Relaxed crystal structures

Ti36Ni (P-3m1), no spin, relaxed in r2SCAN:
{"group": "P-3m1", "cell": {"a": 8.826, "c": 9.457}, "sites": [["Ni", "1a", 0, 0, 0], ["Ti", "6i", 0.1219, 0.8781, 0.1504], ["Ti", "6i", 0.4423, 0.5577, 0.1303], ["Ti", "6i", 0.7786, 0.2214, 0.1164], ["Ti", "6i", 0.1125, 0.8875, 0.6274], ["Ti", "6i", 0.4456, 0.5544, 0.6331], ["Ti", "6i", 0.7746, 0.2254, 0.6124]]}

Ti36B (P-3m1), no spin, relaxed in r2SCAN:
{"group": "P-3m1", "cell": {"a": 8.831, "c": 9.373}, "sites": [["B", "1a", 0, 0, 0], ["Ti", "6i", 0.1139, 0.8861, 0.1369], ["Ti", "6i", 0.4438, 0.5562, 0.1265], ["Ti", "6i", 0.7771, 0.2229, 0.1268], ["Ti", "6i", 0.1123, 0.8877, 0.6249], ["Ti", "6i", 0.4452, 0.5548, 0.6268], ["Ti", "6i", 0.7758, 0.2242, 0.6223]]}
